Relaxed crystal structures

Ce5AgSn3 (P63/mcm), relaxed in r2SCAN+rVV10:
{"group": "P6_3/mcm", "cell": {"a": 9.595, "c": 6.563}, "sites": [["Ce", "4d", "1/3", "2/3", 0], ["Ce", "6g", 0.2838, 0, 0.25], ["Ag", "2b", 0, 0, 0], ["Sn", "6g", 0.6288, 0, 0.25]]}

Pr5AgSn3 (P63/mcm), relaxed in r2SCAN+rVV10:
{"group": "P6_3/mcm", "cell": {"a": 9.576, "c": 6.8}, "sites": [["Pr", "4d", "1/3", "2/3", 0], ["Pr", "6g", 0.2746, 0, 0.25], ["Ag", "2b", 0, 0, 0], ["Sn", "6g", 0.6216, 0, 0.25]]}

NdAgSn (P63mc), relaxed in r2SCAN+rVV10:
{"group": "P6_3mc", "cell": {"a": 4.76, "c": 7.627}, "sites": [["Nd", "2a", 0, 0, 0], ["Ag", "2b", "1/3", "2/3", 0.1957], ["Sn", "2b", "1/3", "2/3", 0.7797]]}

Nd2Ag2InSn (P3m1), relaxed in r2SCAN+rVV10:
{"group": "P3m1", "cell": {"a": 4.756, "c": 7.702}, "sites": [["Nd", "1a", 0, 0, 0], ["Nd", "1a", 0, 0, 0.4992], ["Ag", "1b", "1/3", "2/3", 0.209], ["Ag", "1c", "2/3", "1/3", 0.6949], ["Sn", "1b", "1/3", "2/3", 0.7773], ["In", "1c", "2/3", "1/3", 0.2762]]}

TmAgSn (P63mc), relaxed in r2SCAN+rVV10:
{"group": "P6_3mc", "cell": {"a": 4.642, "c": 7.28}, "sites": [["Tm", "2a", 0, 0, 0], ["Ag", "2b", "1/3", "2/3", 0.1803], ["Sn", "2b", "1/3", "2/3", 0.779]]}

Li17Ag3Sn6 (P31m), relaxed in r2SCAN+rVV10:
{"group": "P31m", "cell": {"a": 7.989, "c": 8.501}, "sites": [["Li", "1a", 0, 0, 0], ["Li", "2b", "1/3", "2/3", 0.2126], ["Li", "2b", "1/3", "2/3", 0.5413], ["Li", "3c", 0.2983, 0, 0.5347], ["Li", "3c", 0.3115, 0, 0.2142], ["Li", "3c", 0.6482, 0, 0.0376], ["Li", "3c", 0.6617, 0, 0.7147], ["Ag", "1a", 0, 0, 0.3577], ["Ag", "2b", "1/3", "2/3", 0.8771], ["Sn", "3c", 0.3192, 0, 0.8734], ["Sn", "3c", 0.6482, 0, 0.374]]}

ErAgSn2 (P4/mmm), relaxed in r2SCAN+rVV10:
{"group": "P4/mmm", "cell": {"a": 4.572, "c": 4.321}, "sites": [["Er", "1a", 0, 0, 0], ["Ag", "1c", 0.5, 0.5, 0], ["Sn", "2e", 0, 0.5, 0.5]]}

Li2AgSn2 (I41/amd), relaxed in r2SCAN+rVV10:
{"group": "I4_1/amd", "origin": 2, "cell": {"a": 4.55, "c": 20.01}, "sites": [["Li", "8e", 0, 0.25, 0.0501], ["Ag", "4a", 0, 0.75, 0.125], ["Sn", "8e", 0, 0.25, 0.2033]]}
